Relaxed structures: GaAs0.6875P0.3125/In0.1875Al0.8125As0.25P0.75 on GaAs(001)

Each layer is strained to the substrate's lattice, and an alloy is one quasirandom cell.

Bulk In0.1875Al0.8125As0.25P0.75, strained in its (001) plane (13 Al, 4 As, 3 In and 12 P atoms), relaxed in r2SCAN+rVV10:
32
Lattice="7.9917 0 0 0 7.9917 0 0 0 11.0414" pbc="T T T"
Al 0.015 4.024 0.689
Al 3.987 4.033 0.69
Al 4.018 7.954 0.661
In 7.974 7.968 0.664
P 5.981 3.92 1.971
P 5.889 0.078 2.082
P 2.018 4.017 2.055
As 2.102 7.97 2.171
Al 5.915 2.032 3.415
Al 2.068 2.071 3.454
Al 2.029 5.919 3.508
In 5.959 5.961 3.475
As 7.979 2.104 4.753
P 0.089 5.887 4.845
P 4 2.018 4.868
P 3.903 5.98 4.953
Al 3.98 0.007 6.235
Al 3.987 3.992 6.235
Al 0.009 4.022 6.267
In 0.015 7.97 6.257
P 2.018 4.003 7.583
P 5.975 4.017 7.559
P 2.104 7.979 7.688
P 5.889 7.971 7.661
Al 2.032 2.022 8.901
Al 5.958 2.029 8.888
Al 2.034 5.961 8.982
Al 5.961 5.958 8.969
As 0.003 2.102 10.229
As 3.991 2.015 10.345
P 7.988 5.891 10.253
P 4.004 5.975 10.357

A superlattice of the two layers (19 Al, 24 As, 24 Ga, 5 In and 24 P atoms), relaxed in r2SCAN:
96
Lattice="7.9917 0 0 0 7.9917 0 0 0 33.1286" pbc="T T T"
Ga 4.014 0.025 0.666
Ga 0.005 4.011 0.665
Ga 3.991 3.98 0.675
Ga 7.972 7.979 0.693
P 5.989 0.001 2.02
As 2.002 0.022 2.083
As 1.995 3.976 2.077
As 5.997 3.998 2.055
Ga 5.996 1.946 3.401
Ga 5.991 6.048 3.399
Ga 1.994 2.005 3.5
Ga 2 5.987 3.457
As 4.014 5.992 4.832
As 7.973 5.997 4.84
As 4.023 1.999 4.854
As 7.963 1.996 4.86
Ga 4.002 7.98 6.233
Ga 4.053 4.006 6.263
Ga 7.933 4 6.271
Ga 7.986 7.988 6.251
As 2.004 4.003 7.63
P 5.987 4.006 7.641
As 2.005 7.984 7.632
As 5.987 7.981 7.64
Ga 2.043 1.991 9.024
Ga 5.952 2.04 8.979
Ga 5.993 5.95 9.016
Ga 1.998 6 9.055
P 4.013 1.991 10.348
P 4.011 5.999 10.341
As 7.978 1.996 10.361
P 7.976 5.993 10.353
Ga 3.998 4.001 11.628
Ga -0.001 4.045 11.698
Ga 7.934 7.94 11.725
Ga 4.052 7.983 11.685
As 2.026 4.013 13.056
As 5.967 4.003 13.055
As 2.006 7.971 13.062
P 5.985 7.977 13.091
Ga 2.013 2 14.431
Ga 5.975 1.969 14.424
Ga 5.969 6.015 14.447
Ga 2.025 5.988 14.492
As 0.004 2.089 15.792
As 7.979 5.9 15.84
As 3.988 1.985 15.868
As 4.013 6.002 15.921
Al 4.016 0.015 17.318
In 7.979 0.021 17.327
Al 0.009 3.97 17.332
Al 3.991 3.976 17.293
P 5.971 3.892 18.597
P 5.887 0.096 18.73
P 2.027 3.992 18.673
As 2.105 7.982 18.822
Al 5.911 2.032 20.067
Al 2.072 2.073 20.101
Al 2.033 5.907 20.12
In 5.954 5.953 20.081
As 7.98 2.108 21.386
P 0.088 5.881 21.449
P 3.999 2.02 21.509
P 3.903 5.976 21.565
Al 3.979 0 22.853
Al 0.009 4.029 22.885
Al 3.988 3.997 22.854
In 0.016 7.964 22.868
P 2.018 4.009 24.191
P 5.975 4.021 24.169
P 2.104 7.976 24.3
P 5.889 7.969 24.273
Al 2.034 2.027 25.501
Al 5.955 2.033 25.492
Al 2.034 5.959 25.587
Al 5.959 5.956 25.576
As 0.004 2.11 26.82
P 7.989 5.89 26.845
As 3.988 2.028 26.947
P 4.002 5.967 26.959
Al 0.016 4.029 28.32
Al 4.019 7.954 28.278
In 7.977 7.971 28.283
Al 3.982 4.038 28.351
P 5.997 3.928 29.609
P 5.888 0.078 29.685
P 1.998 4.026 29.71
As 2.106 7.97 29.779
Al 5.931 2.021 31.018
Al 2.056 2.054 31.07
Al 2.012 5.947 31.144
In 5.977 5.98 31.096
P 4.008 2.023 32.431
As 7.976 1.996 32.388
P 0.082 5.998 32.511
P 3.91 5.982 32.543
